Relaxed point defects in MgMoN2 (P63/mmc)

Each is one defect in a periodic cell, named by the atoms that it adds and removes. Nearby atoms may have rearranged, and its site needn't be the most stable one. Unless it was free, the lattice is the bulk crystal's, which may come from another functional.

Mg in place of one Mo atom (Mg25Mo23N48, charge -2, atomic moments summing to 1.7 μB), loosely relaxed in r2SCAN:
96
Lattice="8.7278 5.039 0 0 10.078 0 0 0 10.5266" pbc="T T T"
N 0.002 1.679 1.339
N 2.91 1.682 1.338
N 1.459 4.195 1.339
N 4.366 4.197 1.334
N 0.003 6.717 1.334
N 2.912 6.718 1.334
N 5.819 6.72 1.339
N 1.453 9.236 1.338
N 4.367 9.237 1.334
N 7.272 9.237 1.339
N 5.821 11.757 1.334
N 7.279 14.276 1.339
Mo 0.001 3.358 2.629
Mo 2.909 3.359 2.629
Mo 1.458 5.878 2.63
Mo 4.363 5.878 2.629
Mo 7.274 5.879 2.629
Mo 0.001 8.398 2.629
Mo 2.909 8.397 2.63
Mo 5.821 8.397 2.63
Mo 1.456 10.917 2.629
Mo 4.365 10.918 2.63
Mo 7.273 10.919 2.629
Mo 5.821 13.436 2.629
N 0.002 1.678 3.92
N 2.91 1.682 3.921
N 1.459 4.195 3.92
N 4.366 4.197 3.925
N 0.003 6.718 3.925
N 2.912 6.718 3.925
N 5.82 6.72 3.92
N 1.453 9.236 3.921
N 4.366 9.237 3.925
N 7.273 9.237 3.92
N 5.821 11.757 3.925
N 7.279 14.276 3.92
Mg 1.431 2.507 5.33
Mg 0.002 5.041 5.274
Mg 2.9 5.032 5.272
Mg 5.817 5.036 5.274
Mg 8.726 5.066 5.329
Mg 7.297 7.544 5.324
Mg 1.456 7.57 5.275
Mg 4.377 7.554 5.275
Mg 2.913 10.076 5.278
Mg 5.829 10.07 5.275
Mg 4.355 12.59 5.275
Mg 7.276 12.609 5.272
N 2.908 3.359 6.598
N 1.459 5.897 6.595
N 4.343 5.869 6.598
N 7.209 5.852 6.583
N -0.001 8.404 6.601
N 2.932 8.384 6.595
N 5.835 8.389 6.606
N 8.716 8.466 6.583
N 1.507 10.884 6.584
N 4.386 10.907 6.594
N 7.273 10.942 6.598
N 5.804 13.423 6.596
Mg 0.01 1.676 7.893
Mo 1.463 4.212 7.893
Mo 4.351 4.189 7.893
Mo 0.003 6.737 7.892
Mo 2.907 6.719 7.893
Mo 5.799 6.675 7.893
Mo 1.488 9.245 7.893
Mo 4.384 9.228 7.893
Mo 7.304 9.278 7.893
Mo 2.918 11.737 7.893
Mo 5.817 11.755 7.893
Mo 7.256 14.264 7.893
N 2.908 3.359 9.188
N 1.46 5.898 9.19
N 4.344 5.869 9.187
N 7.209 5.852 9.203
N 0 8.404 9.185
N 2.933 8.384 9.191
N 5.835 8.388 9.179
N 8.715 8.466 9.203
N 1.508 10.884 9.201
N 4.387 10.906 9.191
N 7.274 10.941 9.187
N 5.805 13.422 9.19
Mg 1.431 2.507 10.455
Mg 0.003 5.041 10.511
Mg 2.9 5.032 10.513
Mg 5.818 5.035 10.512
Mg 8.726 5.066 10.457
Mg 7.296 7.544 10.462
Mg 1.457 7.57 10.51
Mg 4.377 7.554 10.511
Mg 2.913 10.076 10.508
Mg 5.829 10.07 10.511
Mg 4.355 12.59 10.511
Mg 7.276 12.609 10.513

Mo in place of one Mg atom (Mg23Mo25N48, charge +3, atomic moments summing to 1 μB), loosely relaxed in r2SCAN:
96
Lattice="8.7278 5.039 0 0 10.078 0 0 0 10.5266" pbc="T T T"
Mo 0 0.001 0
Mg 4.364 2.52 0
Mg 1.478 2.561 0.001
Mg 0 5.039 0
Mg 2.908 5.038 0
Mg 1.478 7.514 0.001
Mg 4.364 7.559 0
Mg 7.249 7.604 -0.001
Mg 2.962 10.08 0.003
Mg 5.819 10.079 0
N 0.004 1.672 1.323
N 2.909 1.679 1.342
N 1.457 4.204 1.346
N 4.361 4.198 1.346
N 0.002 6.72 1.341
N 2.914 6.715 1.346
N 5.821 6.717 1.34
N 1.451 9.243 1.312
N 4.371 9.236 1.347
N 7.273 9.243 1.346
N 5.816 11.754 1.345
N 7.284 14.282 1.318
Mo 0.003 3.366 2.628
Mo 2.912 3.36 2.632
Mo 1.457 5.877 2.631
Mo 4.365 5.879 2.63
Mo 7.266 5.885 2.638
Mo 0.002 8.388 2.636
Mo 2.917 8.395 2.626
Mo 5.82 8.398 2.63
Mo 1.466 10.923 2.64
Mo 4.366 10.918 2.631
Mo 7.275 10.917 2.631
Mo 5.816 13.434 2.626
N 0.001 1.681 3.914
N 1.453 4.197 3.915
N 4.369 4.197 3.914
N 7.274 4.2 3.911
N 0.003 6.721 3.917
N 2.912 6.72 3.913
N 5.823 6.717 3.916
N 1.458 9.237 3.912
N 4.364 9.236 3.913
N 7.277 9.238 3.914
N 2.91 11.756 3.919
N 5.82 11.762 3.914
Mg 0 0 5.263
Mg 1.454 2.52 5.265
Mg 4.364 2.52 5.263
Mg 0 5.039 5.263
Mg 2.909 5.038 5.263
Mg 5.818 5.039 5.263
Mg 1.454 7.558 5.263
Mg 4.364 7.559 5.263
Mg 7.273 7.56 5.264
Mg 2.909 10.078 5.264
Mg 5.819 10.079 5.264
Mg 7.273 12.598 5.262
N 1.453 0.839 6.615
N 2.907 3.355 6.613
N 5.817 3.361 6.608
N 1.449 5.879 6.612
N 4.363 5.881 6.613
N 7.27 5.88 6.615
N 2.905 8.4 6.611
N 5.815 8.397 6.614
N 8.724 8.397 6.61
N 4.359 10.921 6.612
N 7.274 10.92 6.612
N 8.726 13.437 6.613
Mo 2.911 1.683 7.9
Mo 1.453 4.2 7.896
Mo 4.361 4.2 7.896
Mo 7.261 4.194 7.886
Mo 2.906 6.718 7.896
Mo 5.811 6.721 7.9
Mo 8.725 6.73 7.891
Mo 1.461 9.232 7.888
Mo 4.363 9.239 7.896
Mo 7.27 9.24 7.896
Mo 5.815 11.757 7.895
Mo 8.725 11.753 7.899
N 1.443 0.835 9.208
N 2.912 3.363 9.181
N 5.818 3.36 9.185
N 1.454 5.874 9.181
N 4.356 5.882 9.18
N 7.277 5.874 9.215
N 2.906 8.4 9.186
N 5.812 8.402 9.181
N 8.726 8.398 9.186
N 4.366 10.92 9.181
N 7.271 10.913 9.18
N 8.723 13.446 9.204
Mg 5.765 5.037 10.524
Mg 7.249 12.556 10.525

One N vacancy (Mg46Mo46N91, charge +1), loosely relaxed in r2SCAN:
183
Lattice="10.1824 7.5585 0 -1.4546 7.5585 10.5266 7.2732 -2.5195 10.5266" pbc="T T T"
N 2.884 1.679 1.335
N 4.358 4.196 1.338
N 8.74 6.738 1.335
Mo 1.469 0.828 2.634
Mo 2.896 3.352 2.627
Mo 5.815 3.358 2.628
Mo 7.27 5.88 2.625
Mo 10.183 5.891 2.627
Mo 8.717 8.392 2.631
N 2.901 1.676 3.924
N 5.815 1.68 3.918
N 1.447 4.196 3.923
N 4.356 4.196 3.914
N 7.27 4.201 3.917
N 5.818 6.719 3.916
N 8.727 6.728 3.922
N 11.638 6.728 3.924
N 10.182 9.238 3.898
Mg 2.913 -0.001 5.269
Mg 1.448 2.517 5.263
Mg 4.363 2.52 5.263
Mg 7.272 2.52 5.262
Mg 2.908 5.04 5.264
Mg 5.816 5.038 5.261
Mg 8.727 5.038 5.263
Mg 11.638 5.039 5.263
Mg 7.269 7.555 5.268
Mg 10.181 7.564 5.263
Mg 8.733 10.074 5.263
N 4.364 0.841 6.603
N 7.273 0.839 6.604
N 2.908 3.36 6.6
N 5.818 3.358 6.602
N 8.728 3.358 6.602
N 1.453 5.881 6.603
N 4.362 5.879 6.601
N 7.272 5.877 6.601
N 10.182 5.879 6.6
N 13.094 5.879 6.602
N 5.817 8.398 6.6
N 8.727 8.397 6.6
N 11.636 8.398 6.6
N 10.182 10.918 6.6
Mo 2.903 1.683 7.892
Mo 5.818 1.68 7.894
Mo 8.728 1.68 7.894
Mo 1.454 4.197 7.892
Mo 4.362 4.2 7.892
Mo 7.273 4.198 7.893
Mo 10.183 4.201 7.891
Mo 13.093 4.198 7.892
Mo 2.908 6.719 7.893
Mo 5.817 6.718 7.891
Mo 8.727 6.718 7.891
Mo 11.635 6.718 7.892
Mo 14.547 6.719 7.894
Mo 4.365 9.237 7.891
Mo 7.273 9.237 7.891
Mo 10.181 9.238 7.891
Mo 8.727 11.751 7.892
N 4.352 0.847 9.183
N 7.273 0.829 9.199
N 10.193 0.847 9.183
N 2.906 3.362 9.182
N 5.816 3.359 9.185
N 8.73 3.359 9.185
N 11.639 3.362 9.181
N 1.452 5.878 9.186
N 4.363 5.879 9.183
N 7.272 5.879 9.182
N 10.182 5.88 9.182
N 13.092 5.88 9.185
N 16.01 5.884 9.2
N 2.909 8.4 9.185
N 5.818 8.398 9.182
N 8.727 8.398 9.181
N 11.633 8.399 9.181
N 7.272 10.915 9.181
N 10.182 10.915 9.182
N 8.727 13.424 9.183
Mg 5.768 0.029 10.482
Mg 8.778 0.03 10.483
Mg 4.357 2.529 10.523
Mg 7.274 2.526 10.517
Mg 10.189 2.53 10.523
Mg 13.089 2.517 10.52
Mg 2.911 5.039 10.521
Mg 5.818 5.043 10.521
Mg 8.727 5.043 10.521
Mg 11.634 5.04 10.52
Mg 14.541 5.035 10.517
Mg 1.459 7.556 10.519
Mg 4.367 7.558 10.521
Mg 7.273 7.559 10.522
Mg 10.179 7.56 10.522
Mg 13.079 7.56 10.523
Mg 2.921 10.079 10.523
Mg 5.82 10.075 10.522
Mg 8.727 10.076 10.522
Mg 11.637 10.077 10.522
Mg 7.268 12.585 10.524
Mg 10.187 12.585 10.524
Mg 8.727 15.058 10.483
N 5.831 1.658 11.861
N 8.714 1.659 11.862
N 4.366 4.199 11.866
N 7.273 4.202 11.863
N 10.18 4.2 11.865
N 13.087 4.197 11.863
N -0.012 6.74 11.862
N 2.911 6.717 11.864
N 5.819 6.72 11.866
N 8.728 6.72 11.866
N 11.637 6.718 11.865
N 14.571 6.718 11.86
N 4.362 9.238 11.866
N 7.273 9.24 11.866
N 10.184 9.24 11.866
N 13.098 9.235 11.865
N 5.816 11.757 11.866
N 8.727 11.762 11.865
N 11.639 11.758 11.866
Mo 7.27 0.855 13.159
Mo 5.82 3.361 13.152
Mo 8.725 3.36 13.152
Mo 11.633 3.358 13.154
Mo 1.456 5.882 13.152
Mo 4.364 5.879 13.155
Mo 7.273 5.881 13.155
Mo 10.182 5.88 13.154
Mo 13.092 5.877 13.151
Mo 2.907 8.396 13.153
Mo 5.818 8.4 13.156
Mo 8.729 8.4 13.156
Mo 11.64 8.398 13.155
Mo 14.559 8.391 13.152
Mo 7.273 10.92 13.155
Mo 10.183 10.921 13.155
Mo 13.094 10.917 13.154
N 5.826 1.676 14.449
N 4.366 4.199 14.444
N 7.273 4.198 14.444
N 10.18 4.198 14.444
N 2.908 6.72 14.444
N 5.818 6.719 14.447
N 8.728 6.719 14.446
N 11.639 6.718 14.444
N 14.555 6.714 14.449
N 7.273 9.241 14.446
N 10.185 9.24 14.444
N 13.1 9.236 14.44
N 8.728 11.765 14.442
N 11.639 11.761 14.444
Mg 7.273 2.524 15.794
Mg 5.819 5.04 15.788
Mg 8.727 5.041 15.788
Mg 11.635 5.039 15.788
Mg 4.364 7.56 15.789
Mg 7.274 7.56 15.788
Mg 10.183 7.56 15.787
Mg 13.091 7.558 15.789
Mg 8.729 10.079 15.787
Mg 11.64 10.078 15.787
Mg 14.547 10.079 15.79
Mg 13.094 12.598 15.789
N 5.818 3.36 17.129
N 4.366 5.88 17.131
N 7.271 5.88 17.132
N 10.18 5.88 17.129
N 8.729 8.399 17.13
N 11.637 8.399 17.126
N 14.546 8.398 17.125
N 10.184 10.919 17.127
N 13.093 10.92 17.128
Mo 7.272 4.199 18.421
Mo 5.818 6.719 18.421
Mo 8.728 6.719 18.421
Mo 10.188 9.241 18.418
Mo 13.091 9.237 18.417
Mo 14.546 11.758 18.421
N 7.263 5.885 19.726
N 11.64 8.398 19.708
N 13.094 10.917 19.711

Mg in place of one Mo atom (Mg47Mo45N92, charge -3, atomic moments summing to 0.8 μB), relaxed in r2SCAN:
184
Lattice="10.1824 7.5585 0 -1.4546 7.5585 10.5266 7.2732 -2.5195 10.5266" pbc="T T T"
N 2.909 1.682 1.34
N 4.362 4.201 1.338
N 8.726 6.719 1.341
Mo 1.452 0.841 2.638
Mo 2.906 3.36 2.633
Mo 5.817 3.363 2.631
Mo 7.273 5.881 2.633
Mo 10.18 5.88 2.632
Mo 8.728 8.4 2.638
N 2.907 1.684 3.923
N 5.818 1.683 3.924
N 1.456 4.198 3.923
N 4.361 4.2 3.924
N 7.273 4.2 3.924
N 5.816 6.719 3.923
N 8.73 6.718 3.924
N 11.632 6.718 3.924
N 10.182 9.239 3.926
Mg 2.909 -0.002 5.282
Mg 1.427 2.504 5.347
Mg 4.35 2.515 5.278
Mg 7.27 2.525 5.269
Mg 2.895 5.032 5.277
Mg 5.809 5.037 5.272
Mg 11.636 5.05 5.277
Mg 8.726 5.051 5.277
Mg 4.358 7.556 5.269
Mg 7.268 7.557 5.282
Mg 10.18 7.586 5.347
Mg 8.75 10.062 5.347
N 4.392 0.831 6.597
N 7.281 0.842 6.596
N 2.911 3.361 6.601
N 5.813 3.353 6.597
N 8.725 3.357 6.599
N 1.455 5.909 6.597
N 4.347 5.876 6.597
N 7.247 5.857 6.598
N 10.181 5.868 6.602
N 13.115 5.858 6.599
N 5.785 8.39 6.598
N 8.664 8.361 6.589
N 11.697 8.361 6.589
N 10.18 10.988 6.589
Mo 2.923 1.662 7.895
Mo 5.826 1.674 7.894
Mo 8.731 1.683 7.894
Mo 1.446 4.22 7.895
Mo 4.353 4.194 7.895
Mo 7.262 4.193 7.895
Mo 10.183 4.201 7.894
Mo 13.101 4.194 7.895
Mo 2.901 6.728 7.895
Mo 5.798 6.708 7.894
Mo 8.703 6.71 7.894
Mo 11.658 6.711 7.895
Mo 14.563 6.712 7.895
Mo 4.353 9.237 7.894
Mo 7.253 9.222 7.895
Mg 10.18 9.236 7.895
Mo 8.733 11.779 7.894
N 4.392 0.831 9.192
N 7.281 0.842 9.192
N 10.183 0.846 9.191
N 2.911 3.361 9.189
N 5.813 3.353 9.191
N 8.724 3.358 9.19
N 11.64 3.358 9.19
N 1.455 5.91 9.192
N 4.347 5.876 9.192
N 7.246 5.857 9.191
N 10.18 5.868 9.187
N 13.115 5.859 9.19
N 16.013 5.883 9.193
N 2.9 8.407 9.193
N 5.785 8.39 9.191
N 8.664 8.362 9.2
N 11.697 8.361 9.2
N 7.264 10.922 9.188
N 10.18 10.988 9.2
N 8.724 13.468 9.192
Mg 10.181 7.587 10.441
Mg 8.751 10.063 10.442
Mg 11.61 10.062 10.443
Mg 7.275 -2.517 10.525
Mg 5.82 0.001 10.524
Mg 8.728 0.005 10.526
Mg 4.35 2.514 10.513
Mg 7.269 2.523 10.52
Mg 10.182 2.527 10.52
Mg 13.096 2.522 10.518
Mg 2.895 5.031 10.513
Mg 5.808 5.036 10.517
Mg 14.552 5.038 10.52
Mg 8.726 5.051 10.51
Mg 11.637 5.051 10.511
Mg 1.452 7.562 10.524
Mg 4.357 7.555 10.519
Mg 7.268 7.557 10.506
Mg 13.093 7.557 10.509
Mg 2.911 10.082 10.522
Mg 5.827 10.075 10.511
Mg 7.283 12.591 10.513
Mg 10.18 12.598 10.509
N 7.273 -0.839 11.868
N 5.818 1.682 11.866
N 8.726 1.681 11.866
N 4.361 4.198 11.865
N 7.273 4.199 11.864
N 10.181 4.2 11.863
N 13.09 4.199 11.865
N -0.001 6.72 11.868
N 2.908 6.719 11.866
N 5.817 6.719 11.865
N 8.731 6.719 11.865
N 11.632 6.719 11.865
N 14.546 6.718 11.867
N 4.363 9.241 11.865
N 7.273 9.243 11.866
N 10.181 9.239 11.864
N 13.089 9.241 11.867
N 5.818 11.759 11.865
N 8.724 11.755 11.867
N 11.637 11.755 11.866
Mo 7.27 0.839 13.163
Mo 5.816 3.36 13.159
Mo 8.726 3.36 13.158
Mo 11.636 3.361 13.156
Mo 1.451 5.878 13.159
Mo 4.363 5.879 13.157
Mo 7.274 5.88 13.153
Mo 10.181 5.881 13.155
Mo 13.09 5.881 13.158
Mo 2.907 8.4 13.16
Mo 5.816 8.401 13.155
Mo 8.728 8.402 13.152
Mo 11.634 8.4 13.153
Mo 14.546 8.399 13.158
Mo 7.273 10.918 13.157
Mo 10.18 10.917 13.154
Mo 13.087 10.918 13.157
N 5.815 1.678 14.45
N 4.362 4.199 14.45
N 7.272 4.201 14.449
N 10.182 4.2 14.449
N 2.909 6.719 14.45
N 5.819 6.721 14.449
N 8.727 6.721 14.449
N 11.635 6.721 14.449
N 14.545 6.723 14.45
N 7.272 9.24 14.45
N 10.181 9.24 14.449
N 13.09 9.238 14.451
N 8.726 11.759 14.451
N 11.634 11.757 14.45
Mg 7.271 2.52 15.808
Mg 5.82 5.042 15.793
Mg 8.726 5.043 15.792
Mg 4.366 7.56 15.794
Mg 7.276 7.564 15.79
Mg 10.185 7.563 15.791
Mg 13.1 7.555 15.803
Mg 8.728 10.086 15.793
Mg 11.641 10.08 15.796
Mg 14.555 10.071 15.803
Mg 13.095 12.594 15.796
N 5.814 3.39 17.124
N 4.376 5.882 17.122
N 7.275 5.896 17.122
N 10.173 5.888 17.123
N 8.729 8.404 17.124
N 11.632 8.4 17.125
N 14.538 8.402 17.128
N 10.186 10.916 17.125
N 13.098 10.917 17.125
Mo 7.273 4.22 18.421
Mo 5.825 6.725 18.421
Mo 8.726 6.727 18.421
Mo 10.183 9.241 18.421
Mo 13.094 9.236 18.421
Mo 14.554 11.766 18.421
N 7.274 5.896 19.72
N 11.632 8.4 19.718
N 13.098 10.917 19.718
